Relaxed surfaces of LaNdO2Cu2Se2 (Pmma)

Miller indices refer to the conventional cell with roughly a = 5.7 Å, b = 5.7 Å, c = 8.8 Å. A slab's termination, or an adsorbate's site, needn't be the most stable one. Unless it was free, the lattice is the bulk crystal's, which may come from another functional.

A (112) slab with CO added as an adsorbate (1 C, 12 Cu, 6 La, 6 Nd, 13 O and 12 Se atoms), relaxed in r2SCAN with the first 24 atoms held:
50
Lattice="8.0551 0 0 0.0028 11.9304 0 0 0 23.0796" pbc="T T F"
O 0.984 8.5 6.6
O 5.055 8.484 6.605
Se 0.992 0.018 6.975
Se 5.046 11.917 6.958
Cu 5.049 2.349 7.149
Cu 0.974 2.394 7.195
La 0.997 6.286 7.305
La 3.024 9.41 7.344
Se 3.027 3.675 7.415
Se 7.022 3.716 7.382
Nd 5.042 6.312 7.369
Nd 7.044 9.393 7.406
Cu 7.04 0.893 8.128
Cu 3.017 0.972 8.102
O 3.02 7.163 8.068
O 7.047 7.172 8.092
Cu 1.023 11.726 9.441
Cu 5.015 11.734 9.434
O 1.017 5.817 9.569
O 5.021 5.849 9.592
Se 1.011 9.297 9.995
Se 5.031 9.307 9.99
La 5.026 3.519 10.129
Nd 1.017 3.546 10.174
Nd 3.009 6.717 10.4
La 7.054 6.757 10.472
Se 3.018 0.951 10.587
Se 7.053 0.975 10.584
O 3.01 4.441 11.014
O 7.061 4.416 10.992
Cu 7.059 10.474 11.074
Cu 2.985 10.436 11.161
O 1.007 3.094 12.515
O 5.035 3.083 12.492
Cu 1.002 9.201 12.506
Cu 5.027 9.318 12.458
Se 1.004 6.598 13.108
Se 5.078 6.566 13.137
La 1.001 0.833 13.221
Nd 5.036 0.85 13.161
Nd 7.04 3.93 13.207
La 3.031 3.963 13.273
Cu 3.065 7.869 13.375
Se 7.041 10.234 13.521
Se 3.033 10.244 13.624
O 3.042 1.746 13.969
O 7.026 1.757 13.965
Cu 7.056 7.815 14.084
C 7.096 7.747 15.907
O 7.123 7.772 17.045

A (112) slab with CO added as an adsorbate (1 C, 12 Cu, 6 La, 6 Nd, 13 O and 12 Se atoms), relaxed in r2SCAN with the first 24 atoms held:
50
Lattice="8.0551 0 0 0.0028 11.9304 0 0 0 23.0796" pbc="T T F"
O 0.984 8.5 6.6
O 5.055 8.484 6.605
Se 0.992 0.018 6.975
Se 5.046 11.917 6.958
Cu 5.049 2.349 7.149
Cu 0.974 2.394 7.195
La 0.997 6.286 7.305
La 3.024 9.41 7.344
Se 3.027 3.675 7.415
Se 7.022 3.716 7.382
Nd 5.042 6.312 7.369
Nd 7.044 9.393 7.406
Cu 7.04 0.893 8.128
Cu 3.017 0.972 8.102
O 3.02 7.163 8.068
O 7.047 7.172 8.092
Cu 1.023 11.726 9.441
Cu 5.015 11.734 9.434
O 1.017 5.817 9.569
O 5.021 5.849 9.592
Se 1.011 9.297 9.995
Se 5.031 9.307 9.99
La 5.026 3.519 10.129
Nd 1.017 3.546 10.174
Nd 3.009 6.71 10.405
La 7.055 6.743 10.449
Se 3.016 0.963 10.584
Se 7.05 0.953 10.588
O 3.009 4.448 11.004
O 7.06 4.416 10.99
Cu 3.005 10.464 11.135
Cu 7.071 10.455 11.146
Cu 5.042 9.362 12.449
O 1.003 3.093 12.512
O 5.039 3.084 12.489
Cu 1.009 9.282 12.477
La 1.002 0.844 13.231
Nd 5.04 0.861 13.169
Nd 7.04 3.939 13.213
Se 0.991 6.597 13.165
Se 5.066 6.554 13.196
La 3.029 3.959 13.293
Cu 3.052 7.862 13.381
Cu 7.031 7.923 13.432
Se 3.034 10.237 13.603
Se 7.038 10.281 13.623
O 3.043 1.738 13.976
O 7.027 1.77 13.976
C 2.974 5.591 15.82
O 2.956 6.304 16.693

A (112) slab (12 Cu, 6 La, 6 Nd, 12 O and 12 Se atoms), relaxed in r2SCAN with the first 24 atoms held:
48
Lattice="8.0551 0 0 0.0028 11.9304 0 0 0 23.0796" pbc="T T F"
O 0.984 8.5 6.6
O 5.055 8.484 6.605
Se 0.992 0.018 6.975
Se 5.046 11.917 6.958
Cu 5.049 2.349 7.149
Cu 0.974 2.394 7.195
La 0.997 6.286 7.305
La 3.024 9.41 7.344
Se 3.027 3.675 7.415
Se 7.022 3.716 7.382
Nd 5.042 6.312 7.369
Nd 7.044 9.393 7.406
Cu 7.04 0.893 8.128
Cu 3.017 0.972 8.102
O 3.02 7.163 8.068
O 7.047 7.172 8.092
Cu 1.023 11.726 9.441
Cu 5.015 11.734 9.434
O 1.017 5.817 9.569
O 5.021 5.849 9.592
Se 1.011 9.297 9.995
Se 5.031 9.307 9.99
La 5.026 3.519 10.129
Nd 1.017 3.546 10.174
Nd 3.009 6.718 10.406
La 7.055 6.744 10.451
Se 3.015 0.967 10.586
Se 7.05 0.958 10.59
O 3.009 4.446 11.011
O 7.06 4.414 10.988
Cu 3.006 10.468 11.135
Cu 7.073 10.464 11.145
Cu 5.044 9.378 12.45
O 1.007 3.101 12.512
O 5.035 3.092 12.489
Cu 1.011 9.288 12.48
La 1.003 0.854 13.236
Nd 5.037 0.87 13.174
Nd 7.04 3.952 13.211
Se 5.061 6.546 13.197
Se 1 6.59 13.164
La 3.03 3.978 13.275
Cu 3.056 7.87 13.383
Cu 7.032 7.917 13.431
Se 3.034 10.246 13.605
Se 7.039 10.279 13.622
O 3.043 1.762 13.98
O 7.027 1.779 13.975

A (112) slab (12 Cu, 6 La, 6 Nd, 12 O and 12 Se atoms), relaxed in HSE06+D4 with the first 24 atoms held:
48
Lattice="8.0551 0 0 0.0028 11.9304 0 0 0 23.0796" pbc="T T F"
O 0.984 8.5 6.6
O 5.055 8.484 6.605
Se 0.992 0.018 6.975
Se 5.046 11.917 6.958
Cu 5.049 2.349 7.149
Cu 0.974 2.394 7.195
La 0.997 6.286 7.305
La 3.024 9.41 7.344
Se 3.027 3.675 7.415
Se 7.022 3.716 7.382
Nd 5.042 6.312 7.369
Nd 7.044 9.393 7.406
Cu 7.04 0.893 8.128
Cu 3.017 0.972 8.102
O 3.02 7.163 8.068
O 7.047 7.172 8.092
Cu 1.023 11.726 9.441
Cu 5.015 11.734 9.434
O 1.017 5.817 9.569
O 5.021 5.849 9.592
Se 1.011 9.297 9.995
Se 5.031 9.307 9.99
La 5.026 3.519 10.129
Nd 1.017 3.546 10.174
Nd 3.01 6.701 10.386
La 7.055 6.726 10.428
Se 3.014 0.999 10.575
Se 7.05 0.993 10.579
O 3.011 4.435 10.987
O 7.058 4.407 10.962
Cu 3.014 10.486 11.064
Cu 7.059 10.483 11.065
Cu 5.044 9.345 12.444
O 1.005 3.102 12.482
O 5.034 3.092 12.46
Cu 1.008 9.305 12.463
Nd 5.036 0.872 13.127
Se 5.052 6.545 13.111
Se 1.003 6.573 13.093
La 1.002 0.858 13.183
Nd 7.039 3.937 13.167
La 3.028 3.961 13.227
Cu 3.042 7.874 13.4
Cu 7.04 7.903 13.45
Se 3.037 10.275 13.548
Se 7.041 10.296 13.56
O 3.038 1.76 13.919
O 7.028 1.772 13.916

A (112) slab with CO added as an adsorbate (1 C, 12 Cu, 6 La, 6 Nd, 13 O and 12 Se atoms), relaxed in HSE06+D4 with the first 24 atoms held:
50
Lattice="8.0551 0 0 0.0028 11.9304 0 0 0 23.0796" pbc="T T F"
O 0.984 8.5 6.6
O 5.055 8.484 6.605
Se 0.992 0.018 6.975
Se 5.046 11.917 6.958
Cu 5.049 2.349 7.149
Cu 0.974 2.394 7.195
La 0.997 6.286 7.305
La 3.024 9.41 7.344
Se 3.027 3.675 7.415
Se 7.022 3.716 7.382
Nd 5.042 6.312 7.369
Nd 7.044 9.393 7.406
Cu 7.04 0.893 8.128
Cu 3.017 0.972 8.102
O 3.02 7.163 8.068
O 7.047 7.172 8.092
Cu 1.023 11.726 9.441
Cu 5.015 11.734 9.434
O 1.017 5.817 9.569
O 5.021 5.849 9.592
Se 1.011 9.297 9.995
Se 5.031 9.307 9.99
La 5.026 3.519 10.129
Nd 1.017 3.546 10.174
Nd 3.01 6.7 10.38
La 7.054 6.738 10.445
Se 3.018 0.986 10.576
Se 7.054 1.007 10.572
O 3.013 4.428 10.989
O 7.058 4.406 10.964
Cu 7.058 10.489 11.012
Cu 3 10.459 11.082
O 1.006 3.095 12.482
O 5.035 3.081 12.458
Cu 0.979 9.205 12.496
Cu 5.053 9.283 12.46
Nd 5.037 0.853 13.112
Se 5.063 6.545 13.075
Se 0.997 6.578 13.059
La 1.002 0.838 13.164
La 3.03 3.942 13.223
Nd 7.039 3.915 13.16
Cu 3.052 7.856 13.406
Se 7.037 10.288 13.484
Se 3.032 10.255 13.555
O 3.038 1.74 13.908
O 7.03 1.754 13.904
Cu 7.034 7.841 13.952
C 7.08 7.778 15.818
O 7.113 7.814 16.945
